Relaxed structures from a DFT study of Cu on Zn's site in ZnO (P63mc)

They can include metastable forms and reference structures, such as a clean host or a free molecule. Learned potentials proposed many of the starting structures, and made any amorphous part.

A periodic cell (CuO150Zn149, charge +1, net moment 2 μB), relaxed in HSE06:
300
Lattice="16.2469 0 0 -8.1234 14.0702 0 0 0 15.663" pbc="T T T"
Zn -0.026 1.86 0.007
Zn 3.283 1.866 0.008
Zn 1.625 4.684 -0.001
Zn -4.872 10.307 0.008
Zn -1.615 10.318 -0.001
Zn 8.104 10.3 0.002
Zn 6.44 13.148 0.007
Zn -3.197 13.162 0.015
O -6.492 13.121 1.848
O 0.004 1.861 1.977
O 3.253 1.865 1.98
O 6.503 1.881 1.98
O 9.75 1.881 1.977
O 12.999 1.878 1.978
O -1.62 4.684 1.975
O 1.625 4.68 1.982
O 4.872 4.685 1.976
O 8.125 4.697 1.977
O 11.375 4.696 1.976
O -3.248 7.508 1.976
O 0 7.501 1.979
O 3.248 7.5 1.979
O 6.497 7.506 1.976
O 9.749 7.514 1.976
O -4.875 10.326 1.979
O -1.625 10.321 1.982
O 1.623 10.318 1.979
O 4.873 10.319 1.98
O 8.123 10.322 1.977
O -3.239 13.14 1.988
O 0.002 13.136 1.979
O 3.248 13.135 1.978
O 6.493 13.137 1.983
Zn 4.891 0.948 2.623
Zn 8.13 0.942 2.607
Zn 11.37 0.941 2.606
Zn 14.61 0.944 2.618
Zn 1.63 0.954 2.597
Zn -0.001 3.751 2.609
Zn 3.252 3.754 2.611
Zn 6.504 3.759 2.607
Zn 9.75 3.758 2.603
Zn 12.995 3.757 2.605
Zn -1.625 6.563 2.604
Zn 1.624 6.562 2.606
Zn 4.873 6.564 2.604
Zn 8.124 6.57 2.605
Zn 11.373 6.57 2.604
Zn -3.242 9.376 2.611
Zn 0.002 9.376 2.606
Zn 3.245 9.376 2.605
Zn 6.49 9.375 2.609
Zn 9.747 9.378 2.614
Zn -4.838 12.187 2.601
Zn -1.609 12.192 2.616
Zn 1.625 12.193 2.606
Zn 4.86 12.19 2.613
Zn 8.092 12.183 2.596
O 1.626 0.921 4.565
O 4.873 0.938 4.599
O 8.123 0.939 4.592
O 11.375 0.939 4.59
O 14.625 0.937 4.595
O 0.002 3.743 4.591
O 3.248 3.744 4.593
O 6.499 3.753 4.591
O 9.749 3.755 4.588
O 12.999 3.752 4.59
O -1.626 6.564 4.589
O 1.624 6.561 4.591
O 4.875 6.564 4.589
O 8.125 6.572 4.589
O 11.372 6.571 4.589
O -3.253 9.385 4.592
O -0.002 9.379 4.591
O 3.249 9.379 4.59
O 6.502 9.385 4.591
O 9.748 9.388 4.592
O -4.884 12.203 4.568
O -1.628 12.194 4.597
O 1.625 12.194 4.591
O 4.878 12.194 4.594
O 8.136 12.203 4.563
Zn 0.004 1.871 5.22
Zn 3.247 1.872 5.222
Zn 6.503 1.88 5.222
Zn 9.749 1.88 5.214
Zn 12.996 1.879 5.22
Zn -1.623 4.689 5.217
Zn 1.624 4.688 5.22
Zn 4.873 4.689 5.218
Zn 8.125 4.694 5.214
Zn 11.373 4.693 5.214
Zn -3.248 7.505 5.217
Zn 0 7.502 5.215
Zn 3.248 7.502 5.215
Zn 6.498 7.504 5.216
Zn 9.749 7.507 5.219
Zn -4.874 10.322 5.22
Zn -1.623 10.316 5.221
Zn 1.624 10.317 5.215
Zn 4.871 10.316 5.219
Zn 8.123 10.322 5.218
Zn -6.498 13.13 5.239
Zn -3.249 13.133 5.222
Zn 0.002 13.134 5.219
Zn 3.248 13.134 5.217
Zn 6.5 13.131 5.218
O 0.006 1.87 7.204
O 3.244 1.87 7.206
O 6.496 1.876 7.206
O 9.748 1.878 7.199
O 13.001 1.876 7.204
O -1.622 4.688 7.203
O 1.624 4.685 7.205
O 4.871 4.687 7.203
O 8.123 4.693 7.2
O 11.374 4.693 7.2
O -3.249 7.507 7.203
O -0.001 7.502 7.201
O 3.248 7.502 7.2
O 6.498 7.506 7.201
O 9.748 7.511 7.204
O -4.876 10.325 7.204
O -1.627 10.318 7.206
O 1.624 10.317 7.2
O 4.874 10.318 7.203
O 8.124 10.324 7.201
O -6.499 13.131 7.214
O -3.255 13.131 7.206
O -0.002 13.133 7.203
O 3.25 13.133 7.201
O 6.503 13.13 7.202
Zn 1.624 0.938 7.845
Zn 4.874 0.938 7.831
Zn 8.125 0.939 7.825
Zn 11.371 0.939 7.824
Zn 14.622 0.938 7.829
Zn -0.001 3.749 7.83
Zn 3.249 3.75 7.829
Zn 6.5 3.755 7.825
Zn 9.748 3.754 7.822
Zn 12.997 3.754 7.825
Zn -1.625 6.565 7.825
Zn 1.624 6.564 7.824
Zn 4.873 6.565 7.824
Zn 8.123 6.568 7.825
Zn 11.373 6.568 7.825
Zn -3.251 9.38 7.83
Zn 0 9.378 7.824
Zn 3.247 9.378 7.823
Zn 6.498 9.38 7.826
Zn 9.748 9.383 7.832
Zn -4.872 12.193 7.843
Zn -1.624 12.194 7.827
Zn 1.624 12.193 7.823
Zn 4.872 12.194 7.824
Zn 8.12 12.193 7.84
O 1.624 0.932 9.835
O 4.872 0.938 9.822
O 8.124 0.939 9.811
O 11.372 0.939 9.81
O 14.623 0.938 9.819
O -0.001 3.744 9.819
O 3.248 3.745 9.819
O 6.499 3.754 9.812
O 9.748 3.755 9.809
O 12.997 3.754 9.812
O -1.626 6.564 9.813
O 1.623 6.562 9.812
O 4.872 6.564 9.812
O 8.123 6.57 9.812
O 11.372 6.57 9.813
O -3.254 9.383 9.819
O -0.002 9.378 9.811
O 3.247 9.377 9.81
O 6.499 9.381 9.815
O 9.748 9.387 9.823
O -4.875 12.195 9.832
O -1.627 12.195 9.816
O 1.623 12.193 9.81
O 4.872 12.194 9.812
O 8.12 12.193 9.828
Zn -0.004 1.875 10.445
Zn 3.252 1.876 10.444
Zn 6.504 1.88 10.431
Zn 9.748 1.88 10.432
Zn 12.992 1.879 10.431
Zn -1.626 4.69 10.435
Zn 1.624 4.689 10.435
Zn 4.874 4.69 10.434
Zn 8.125 4.692 10.432
Zn 11.372 4.692 10.432
Zn -3.248 7.503 10.435
Zn 0 7.503 10.433
Zn 3.247 7.502 10.433
Zn 6.496 7.501 10.432
Zn 9.747 7.504 10.434
Zn -4.873 10.316 10.447
Zn -1.622 10.317 10.434
Zn 1.623 10.317 10.432
Zn 4.868 10.316 10.431
Zn 8.118 10.313 10.442
Zn -6.503 13.125 10.441
Zn -3.243 13.134 10.441
Zn 0.002 13.134 10.432
Zn 3.244 13.133 10.431
Zn 6.488 13.133 10.437
O 0.008 1.861 12.448
O 3.241 1.862 12.446
O 6.502 1.88 12.42
O 9.748 1.882 12.42
O 12.995 1.879 12.421
O -1.621 4.685 12.425
O 1.624 4.683 12.425
O 4.87 4.684 12.424
O 8.124 4.695 12.42
O 11.373 4.696 12.421
O -3.248 7.507 12.425
O 0 7.501 12.422
O 3.247 7.5 12.421
O 6.495 7.503 12.422
O 9.748 7.513 12.424
O -4.874 10.332 12.449
O -1.624 10.319 12.423
O 1.622 10.317 12.42
O 4.868 10.316 12.42
O 8.116 10.323 12.44
O -6.506 13.115 12.448
O -3.251 13.132 12.439
O -0.001 13.136 12.421
O 3.244 13.135 12.419
O 6.489 13.131 12.432
Zn 1.626 0.921 13.021
Zn 4.89 0.944 13.045
Zn 8.128 0.941 13.042
Zn 11.368 0.94 13.042
Zn 14.606 0.94 13.043
Zn 0 3.752 13.045
Zn 3.249 3.753 13.045
Zn 6.503 3.757 13.042
Zn 9.748 3.756 13.043
Zn 12.993 3.756 13.043
Zn -1.624 6.564 13.043
Zn 1.623 6.563 13.043
Zn 4.87 6.563 13.042
Zn 8.122 6.568 13.042
Zn 11.372 6.569 13.043
Zn -3.241 9.378 13.044
Zn 0.002 9.376 13.043
Zn 3.243 9.375 13.042
Zn 6.484 9.373 13.042
Zn 9.744 9.379 13.045
Zn -4.864 12.201 13.033
Zn -1.613 12.191 13.044
Zn 1.622 12.192 13.041
Zn 4.856 12.189 13.041
Zn 8.096 12.19 13.034
O 4.889 0.945 15.033
O 8.128 0.94 15.03
O 11.372 0.939 15.03
O 14.616 0.936 15.033
O 0.013 3.715 15.037
O 3.239 3.721 15.036
O 6.5 3.76 15.03
O 9.75 3.76 15.031
O 13 3.757 15.03
O -1.624 6.561 15.032
O 1.622 6.552 15.032
O 4.868 6.559 15.031
O 8.124 6.58 15.03
O 11.372 6.581 15.031
O -3.258 9.401 15.036
O -0.003 9.375 15.031
O 3.243 9.372 15.03
O 6.493 9.387 15.032
O 9.745 9.411 15.037
O -1.624 12.194 15.033
O 1.62 12.189 15.029
O 4.859 12.189 15.03
O 1.64 0.819 15.079
O 8.11 12.233 15.068
O -4.892 12.269 15.088
Cu -6.514 13.072 15.619
Zn 6.519 1.891 15.659
Zn 9.75 1.885 15.655
Zn 12.984 1.887 15.657
Zn -1.619 4.684 15.654
Zn 4.87 4.684 15.655
Zn 8.126 4.701 15.654
Zn 11.374 4.7 15.654
Zn -3.245 7.507 15.654
Zn 0.002 7.5 15.657
Zn 3.244 7.498 15.657
Zn 6.49 7.5 15.655
Zn 9.747 7.512 15.655
Zn 1.621 10.314 15.656
Zn 4.858 10.313 15.659
Zn 0.008 13.136 15.657
Zn 3.234 13.135 15.656

A periodic cell (CuO150Zn149, net moment 1 μB), relaxed in HSE06:
300
Lattice="16.2469 0 0 -8.1234 14.0702 0 0 0 15.663" pbc="T T T"
Cu -6.5 13.131 0.034
O -6.5 13.131 1.928
O -0.004 1.877 1.983
O 3.252 1.877 1.983
O 6.5 1.877 1.982
O 9.748 1.877 1.982
O 12.995 1.877 1.982
O -1.626 4.691 1.983
O 1.624 4.69 1.982
O 4.875 4.69 1.983
O 8.123 4.69 1.982
O 11.372 4.69 1.982
O -3.25 7.503 1.983
O -0.001 7.504 1.982
O 3.249 7.504 1.982
O 6.498 7.503 1.983
O 9.748 7.502 1.983
O -4.875 10.314 1.983
O -1.625 10.318 1.982
O 1.624 10.318 1.982
O 4.874 10.318 1.982
O 8.123 10.314 1.983
O -3.247 13.135 1.983
O 0 13.133 1.983
O 3.248 13.133 1.983
O 6.495 13.135 1.983
Zn 1.624 0.946 2.59
Zn 4.877 0.94 2.606
Zn 8.124 0.939 2.607
Zn 11.371 0.938 2.607
Zn 14.618 0.94 2.607
Zn -0.001 3.754 2.606
Zn 3.25 3.754 2.606
Zn 6.499 3.753 2.607
Zn 9.748 3.752 2.607
Zn 12.996 3.753 2.607
Zn -1.625 6.566 2.607
Zn 1.624 6.566 2.605
Zn 4.873 6.566 2.607
Zn 8.123 6.565 2.607
Zn 11.373 6.565 2.607
Zn -3.248 9.378 2.606
Zn 0 9.38 2.605
Zn 3.249 9.38 2.606
Zn 6.497 9.378 2.606
Zn 9.748 9.376 2.607
Zn -4.867 12.189 2.591
Zn -1.623 12.194 2.606
Zn 1.624 12.194 2.607
Zn 4.871 12.194 2.606
Zn 8.115 12.189 2.592
O 1.624 0.932 4.575
O 4.873 0.938 4.593
O 8.123 0.938 4.594
O 11.373 0.938 4.594
O 14.622 0.938 4.593
O 0 3.751 4.592
O 3.248 3.751 4.592
O 6.498 3.752 4.593
O 9.748 3.752 4.593
O 12.997 3.752 4.593
O -1.625 6.566 4.593
O 1.624 6.566 4.592
O 4.874 6.566 4.593
O 8.123 6.567 4.594
O 11.372 6.567 4.594
O -3.25 9.381 4.593
O -0.001 9.38 4.592
O 3.249 9.38 4.592
O 6.499 9.381 4.593
O 9.748 9.381 4.593
O -4.88 12.197 4.576
O -1.626 12.194 4.593
O 1.624 12.194 4.594
O 4.875 12.194 4.593
O 8.128 12.197 4.576
Zn 0.002 1.874 5.212
Zn 3.246 1.874 5.212
Zn 6.498 1.876 5.217
Zn 9.748 1.876 5.217
Zn 12.997 1.876 5.217
Zn -1.625 4.69 5.217
Zn 1.624 4.69 5.217
Zn 4.873 4.69 5.217
Zn 8.123 4.69 5.217
Zn 11.372 4.69 5.217
Zn -3.25 7.505 5.217
Zn 0 7.504 5.217
Zn 3.249 7.504 5.217
Zn 6.498 7.505 5.217
Zn 9.748 7.505 5.218
Zn -4.875 10.321 5.213
Zn -1.625 10.318 5.217
Zn 1.624 10.318 5.217
Zn 4.873 10.318 5.217
Zn 8.123 10.321 5.213
Zn -6.499 13.132 5.218
Zn -3.253 13.131 5.212
Zn -0.001 13.132 5.217
Zn 3.249 13.132 5.217
Zn 6.501 13.131 5.213
O 0.002 1.874 7.199
O 3.246 1.874 7.199
O 6.497 1.875 7.204
O 9.748 1.876 7.203
O 12.998 1.875 7.204
O -1.625 4.69 7.203
O 1.624 4.69 7.203
O 4.873 4.69 7.203
O 8.123 4.69 7.203
O 11.372 4.69 7.203
O -3.25 7.505 7.203
O 0 7.504 7.203
O 3.249 7.504 7.203
O 6.498 7.505 7.203
O 9.748 7.506 7.204
O -4.875 10.321 7.199
O -1.626 10.319 7.203
O 1.624 10.318 7.203
O 4.874 10.319 7.203
O 8.123 10.321 7.2
O -6.499 13.132 7.2
O -3.253 13.131 7.199
O -0.001 13.132 7.203
O 3.25 13.132 7.203
O 6.501 13.131 7.199
Zn 1.624 0.937 7.831
Zn 4.872 0.937 7.826
Zn 8.123 0.938 7.827
Zn 11.373 0.938 7.827
Zn 14.624 0.937 7.826
Zn 0 3.75 7.826
Zn 3.248 3.75 7.826
Zn 6.498 3.752 7.827
Zn 9.748 3.752 7.827
Zn 12.997 3.752 7.827
Zn -1.625 6.566 7.827
Zn 1.624 6.566 7.827
Zn 4.874 6.566 7.827
Zn 8.123 6.567 7.827
Zn 11.372 6.567 7.827
Zn -3.251 9.382 7.827
Zn -0.001 9.38 7.827
Zn 3.249 9.38 7.827
Zn 6.5 9.382 7.827
Zn 9.748 9.382 7.826
Zn -4.876 12.195 7.831
Zn -1.627 12.195 7.826
Zn 1.624 12.194 7.827
Zn 4.875 12.195 7.827
Zn 8.124 12.195 7.831
O 1.624 0.936 9.816
O 4.872 0.937 9.813
O 8.123 0.938 9.813
O 11.373 0.938 9.813
O 14.623 0.937 9.813
O 0 3.75 9.813
O 3.249 3.75 9.813
O 6.498 3.752 9.813
O 9.748 3.752 9.813
O 12.997 3.752 9.813
O -1.625 6.566 9.813
O 1.624 6.566 9.813
O 4.874 6.566 9.813
O 8.123 6.567 9.813
O 11.372 6.567 9.813
O -3.251 9.382 9.813
O -0.001 9.381 9.813
O 3.249 9.381 9.814
O 6.5 9.382 9.813
O 9.748 9.382 9.813
O -4.877 12.196 9.816
O -1.627 12.195 9.813
O 1.624 12.194 9.813
O 4.875 12.195 9.813
O 8.125 12.196 9.816
Zn 0 1.875 10.441
Zn 3.248 1.875 10.441
Zn 6.497 1.876 10.437
Zn 9.748 1.876 10.437
Zn 12.998 1.876 10.437
Zn -1.625 4.69 10.437
Zn 1.624 4.689 10.437
Zn 4.873 4.69 10.437
Zn 8.123 4.69 10.437
Zn 11.373 4.69 10.437
Zn -3.25 7.505 10.437
Zn 0 7.504 10.437
Zn 3.249 7.504 10.438
Zn 6.498 7.505 10.437
Zn 9.748 7.505 10.437
Zn -4.875 10.32 10.441
Zn -1.626 10.319 10.437
Zn 1.624 10.318 10.438
Zn 4.874 10.319 10.437
Zn 8.123 10.32 10.441
Zn -3.251 13.132 10.441
Zn -0.001 13.132 10.437
Zn 3.249 13.132 10.437
Zn 6.499 13.132 10.441
Zn -6.499 13.132 10.45
O 0.001 1.875 12.427
O 3.248 1.876 12.427
O 6.498 1.876 12.423
O 9.748 1.876 12.424
O 12.997 1.876 12.423
O -1.625 4.69 12.423
O 1.624 4.69 12.423
O 4.874 4.69 12.423
O 8.123 4.69 12.424
O 11.372 4.69 12.424
O -3.25 7.504 12.423
O 0 7.504 12.424
O 3.249 7.504 12.424
O 6.498 7.504 12.423
O 9.748 7.505 12.423
O -4.875 10.32 12.427
O -1.625 10.319 12.424
O 1.624 10.318 12.424
O 4.874 10.318 12.424
O 8.123 10.32 12.428
O -6.499 13.132 12.438
O -3.251 13.132 12.427
O -0.001 13.133 12.423
O 3.249 13.133 12.423
O 6.5 13.132 12.427
Zn 4.874 0.939 13.049
Zn 8.123 0.938 13.047
Zn 11.372 0.938 13.047
Zn 14.621 0.939 13.049
Zn -0.001 3.753 13.049
Zn 3.249 3.753 13.049
Zn 6.498 3.752 13.047
Zn 9.748 3.752 13.047
Zn 12.997 3.752 13.047
Zn -1.625 6.566 13.047
Zn 1.624 6.566 13.048
Zn 4.874 6.566 13.047
Zn 8.123 6.567 13.047
Zn 11.372 6.566 13.047
Zn -3.25 9.38 13.049
Zn -0.001 9.38 13.048
Zn 3.249 9.38 13.048
Zn 6.498 9.38 13.049
Zn 9.748 9.38 13.049
Zn -1.625 12.194 13.049
Zn 1.624 12.195 13.047
Zn 4.873 12.194 13.049
Zn 1.624 0.94 13.063
Zn -4.873 12.194 13.064
Zn 8.121 12.194 13.064
O 4.878 0.941 15.035
O 8.124 0.939 15.034
O 11.371 0.939 15.034
O 14.618 0.941 15.035
O 1.624 0.961 15.047
O -0.003 3.758 15.035
O 3.252 3.758 15.035
O 6.499 3.753 15.034
O 9.748 3.752 15.034
O 12.996 3.753 15.034
O -1.625 6.566 15.034
O 1.624 6.567 15.034
O 4.873 6.567 15.034
O 8.123 6.565 15.034
O 11.372 6.565 15.034
O -3.247 9.375 15.035
O 0 9.38 15.034
O 3.248 9.38 15.035
O 6.495 9.375 15.035
O 9.748 9.376 15.035
O -4.855 12.184 15.048
O -1.619 12.194 15.035
O 1.624 12.194 15.034
O 4.867 12.194 15.035
O 8.104 12.184 15.049
Zn -0.004 1.879 15.657
Zn 3.253 1.879 15.657
Zn 6.501 1.878 15.659
Zn 9.748 1.877 15.659
Zn 12.994 1.878 15.659
Zn -1.627 4.692 15.659
Zn 1.624 4.69 15.657
Zn 4.876 4.692 15.659
Zn 8.124 4.69 15.659
Zn 11.372 4.69 15.659
Zn -3.249 7.502 15.659
Zn -0.001 7.504 15.658
Zn 3.249 7.504 15.658
Zn 6.498 7.502 15.659
Zn 9.748 7.502 15.659
Zn -4.874 10.313 15.657
Zn -1.625 10.319 15.658
Zn 1.624 10.318 15.658
Zn 4.874 10.318 15.658
Zn 8.122 10.313 15.658
Zn -3.244 13.135 15.657
Zn 0.002 13.133 15.659
Zn 3.246 13.133 15.659
Zn 6.493 13.135 15.658

A periodic cell (CuO150Zn149, charge +1, net moment 2 μB), relaxed in DD-r2SCAN (23.1% exact exchange):
300
Lattice="16.1289 0 0 -8.0644 13.968 0 0 0 15.5288" pbc="T T T"
Zn -0.022 1.844 0.007
Zn 3.255 1.849 0.009
Zn 1.613 4.65 0.001
Zn -4.833 10.233 0.008
Zn -1.602 10.242 0
Zn 8.043 10.225 0.003
Zn -3.171 13.067 0.017
Zn 6.389 13.055 0.01
O -6.445 13.026 1.825
O 0.004 1.846 1.963
O 3.228 1.85 1.966
O 6.455 1.868 1.966
O 9.679 1.868 1.963
O 12.904 1.865 1.964
O -1.607 4.65 1.961
O 1.613 4.646 1.968
O 4.835 4.651 1.962
O 8.065 4.664 1.962
O 11.292 4.663 1.962
O 0 7.446 1.965
O 3.224 7.445 1.964
O -3.224 7.455 1.961
O 6.45 7.453 1.962
O 9.678 7.461 1.961
O -1.614 10.246 1.968
O 1.612 10.243 1.964
O 4.838 10.245 1.966
O 8.065 10.25 1.963
O -4.84 10.253 1.964
O -3.217 13.046 1.975
O 0.001 13.041 1.965
O 3.225 13.04 1.964
O 6.446 13.042 1.97
Zn 1.617 0.941 2.576
Zn 4.855 0.942 2.602
Zn 8.07 0.936 2.585
Zn 11.287 0.935 2.584
Zn 14.504 0.938 2.598
Zn -0.001 3.721 2.588
Zn 3.228 3.724 2.59
Zn 6.456 3.732 2.585
Zn 9.678 3.731 2.58
Zn 12.901 3.73 2.583
Zn -1.613 6.515 2.581
Zn 1.612 6.513 2.585
Zn 4.838 6.515 2.582
Zn 8.065 6.524 2.582
Zn 11.29 6.523 2.582
Zn -3.22 9.309 2.59
Zn 0.001 9.308 2.585
Zn 3.222 9.308 2.583
Zn 6.444 9.308 2.588
Zn 9.677 9.312 2.593
Zn -4.807 12.102 2.58
Zn -1.598 12.104 2.595
Zn 1.613 12.105 2.584
Zn 4.825 12.103 2.592
Zn 8.037 12.099 2.576
O 1.614 0.912 4.529
O -4.85 12.116 4.532
O 8.078 12.116 4.528
O 4.837 0.931 4.564
O 8.064 0.933 4.555
O 11.292 0.932 4.554
O 14.519 0.93 4.561
O 0.002 3.715 4.555
O 3.223 3.716 4.557
O 6.451 3.726 4.554
O 9.678 3.729 4.551
O 12.904 3.725 4.553
O -1.615 6.516 4.552
O 1.612 6.513 4.554
O 4.839 6.517 4.552
O 8.066 6.525 4.552
O 11.289 6.525 4.552
O -3.23 9.318 4.556
O -0.002 9.311 4.554
O 3.226 9.311 4.553
O 6.455 9.318 4.555
O 9.677 9.321 4.557
O -1.617 12.106 4.561
O 1.613 12.106 4.554
O 4.843 12.106 4.558
Zn 0.005 1.857 5.178
Zn 3.222 1.857 5.18
Zn 6.455 1.866 5.178
Zn 9.678 1.867 5.169
Zn 12.902 1.865 5.176
Zn -1.611 4.654 5.173
Zn 1.612 4.654 5.176
Zn 4.837 4.655 5.173
Zn 8.065 4.66 5.169
Zn 11.291 4.66 5.169
Zn -0.001 7.447 5.171
Zn 3.225 7.447 5.17
Zn -3.225 7.451 5.173
Zn 6.45 7.451 5.172
Zn 9.677 7.454 5.175
Zn -4.839 10.249 5.178
Zn -1.611 10.241 5.178
Zn 1.612 10.242 5.171
Zn 4.835 10.241 5.175
Zn 8.064 10.249 5.176
Zn -6.451 13.035 5.201
Zn -3.227 13.037 5.18
Zn 0.001 13.039 5.174
Zn 3.225 13.038 5.173
Zn 6.454 13.036 5.176
O 0.006 1.855 7.147
O 3.219 1.855 7.149
O 6.448 1.862 7.148
O 9.677 1.865 7.14
O 12.906 1.862 7.146
O -1.61 4.653 7.143
O 1.612 4.65 7.147
O 4.835 4.653 7.144
O 8.064 4.659 7.14
O 11.291 4.659 7.14
O -0.001 7.448 7.141
O 3.224 7.447 7.141
O -3.226 7.453 7.144
O 6.45 7.452 7.142
O 9.677 7.457 7.146
O -1.615 10.244 7.147
O 1.612 10.243 7.141
O 4.839 10.243 7.145
O -4.84 10.251 7.146
O 8.065 10.25 7.145
O -3.232 13.035 7.148
O -0.002 13.038 7.144
O 3.226 13.038 7.142
O 6.457 13.035 7.145
O -6.452 13.035 7.16
Zn 1.612 0.93 7.785
Zn 4.839 0.932 7.766
Zn 8.066 0.933 7.758
Zn 11.288 0.933 7.757
Zn 14.516 0.931 7.764
Zn -0.001 3.721 7.764
Zn 3.226 3.722 7.764
Zn 6.453 3.728 7.758
Zn 9.677 3.728 7.755
Zn 12.902 3.727 7.758
Zn -1.613 6.517 7.758
Zn 1.612 6.516 7.757
Zn 4.837 6.518 7.757
Zn 8.064 6.52 7.758
Zn 11.29 6.52 7.758
Zn -3.227 9.312 7.764
Zn 0 9.31 7.757
Zn 3.223 9.31 7.756
Zn 6.451 9.312 7.76
Zn 9.677 9.316 7.767
Zn -4.836 12.105 7.782
Zn -1.612 12.106 7.761
Zn 1.612 12.105 7.757
Zn 4.836 12.105 7.758
Zn 8.06 12.104 7.779
O 4.837 0.931 9.742
O 8.065 0.932 9.729
O 11.289 0.932 9.728
O 14.517 0.931 9.74
O -0.001 3.717 9.739
O 3.225 3.717 9.738
O 6.451 3.728 9.73
O 9.677 3.728 9.727
O 12.902 3.727 9.73
O -1.614 6.517 9.731
O 1.611 6.513 9.73
O 4.836 6.516 9.73
O 8.064 6.522 9.73
O 11.289 6.522 9.731
O -3.23 9.315 9.738
O -0.002 9.31 9.729
O 3.223 9.309 9.728
O 6.451 9.313 9.734
O 9.677 9.32 9.743
O -1.615 12.107 9.735
O 1.611 12.104 9.728
O 4.836 12.105 9.731
O 1.612 0.924 9.76
O -4.839 12.107 9.756
O 8.061 12.105 9.753
Zn 6.457 1.867 10.342
Zn 9.677 1.867 10.343
Zn 12.897 1.866 10.342
Zn -1.614 4.656 10.346
Zn 1.612 4.655 10.346
Zn 4.839 4.656 10.345
Zn 8.066 4.659 10.343
Zn 11.289 4.659 10.343
Zn -3.225 7.448 10.345
Zn 0 7.448 10.344
Zn 3.223 7.447 10.343
Zn 6.448 7.447 10.343
Zn 9.676 7.449 10.345
Zn -1.61 10.242 10.344
Zn 1.611 10.242 10.343
Zn 4.832 10.241 10.342
Zn 0.002 13.039 10.343
Zn 3.22 13.038 10.341
Zn 6.439 13.038 10.349
Zn -0.005 1.862 10.36
Zn 3.229 1.862 10.359
Zn -4.837 10.24 10.361
Zn 8.058 10.237 10.356
Zn -6.455 13.029 10.361
Zn -3.218 13.039 10.354
O 0.008 1.847 12.347
O 3.217 1.848 12.345
O 6.455 1.867 12.316
O 9.677 1.869 12.315
O 12.9 1.866 12.316
O 1.612 4.648 12.321
O 4.834 4.65 12.32
O -1.609 4.651 12.321
O 8.065 4.662 12.316
O 11.29 4.662 12.316
O 0 7.446 12.317
O 3.223 7.445 12.316
O 6.447 7.447 12.318
O -3.225 7.452 12.32
O 9.677 7.459 12.32
O -1.612 10.244 12.319
O 1.61 10.242 12.316
O 4.832 10.241 12.316
O 8.056 10.247 12.339
O -4.837 10.256 12.347
O -3.225 13.037 12.336
O 0 13.041 12.316
O 3.219 13.041 12.315
O 6.44 13.037 12.329
O -6.459 13.017 12.354
Zn 1.613 0.915 12.916
Zn 4.856 0.938 12.934
Zn 8.07 0.935 12.931
Zn 11.285 0.934 12.931
Zn 14.499 0.934 12.933
Zn 0 3.725 12.934
Zn 3.225 3.725 12.934
Zn 6.456 3.73 12.931
Zn 9.677 3.73 12.932
Zn 12.898 3.729 12.931
Zn -1.612 6.516 12.932
Zn 1.611 6.515 12.932
Zn 4.834 6.514 12.931
Zn 8.063 6.521 12.931
Zn 11.289 6.521 12.932
Zn -3.216 9.308 12.933
Zn 0.002 9.307 12.931
Zn 3.218 9.306 12.93
Zn 6.435 9.304 12.931
Zn 9.674 9.311 12.935
Zn -4.824 12.111 12.926
Zn -1.6 12.102 12.932
Zn 1.61 12.104 12.929
Zn 4.818 12.1 12.93
Zn 8.034 12.101 12.923
O 4.853 0.938 14.907
O 8.068 0.933 14.904
O 11.289 0.932 14.903
O 14.509 0.93 14.907
O 0.013 3.686 14.911
O 3.214 3.691 14.911
O 6.452 3.734 14.904
O 9.679 3.734 14.904
O 12.905 3.731 14.904
O -1.612 6.512 14.905
O 1.61 6.503 14.905
O 4.832 6.51 14.904
O 8.065 6.534 14.904
O 11.289 6.535 14.905
O -3.232 9.332 14.909
O -0.002 9.305 14.904
O 3.219 9.303 14.903
O 6.444 9.319 14.906
O 9.675 9.346 14.912
O -1.611 12.104 14.907
O 1.608 12.1 14.902
O 4.822 12.099 14.904
O 8.05 12.148 14.944
O 1.625 0.804 14.957
O -4.855 12.181 14.963
Zn 6.471 1.878 15.525
Zn 9.679 1.872 15.521
Zn 12.889 1.874 15.524
Zn -1.605 4.649 15.52
Zn 4.832 4.649 15.521
Zn 8.067 4.668 15.52
Zn 11.291 4.668 15.52
Zn 0.002 7.444 15.524
Zn 3.22 7.443 15.523
Zn 6.442 7.445 15.521
Zn -3.22 7.452 15.521
Zn 9.677 7.461 15.521
Zn 1.61 10.239 15.522
Zn 4.821 10.238 15.526
Cu -6.468 12.968 15.478
Zn 0.008 13.041 15.523
Zn 3.209 13.04 15.523
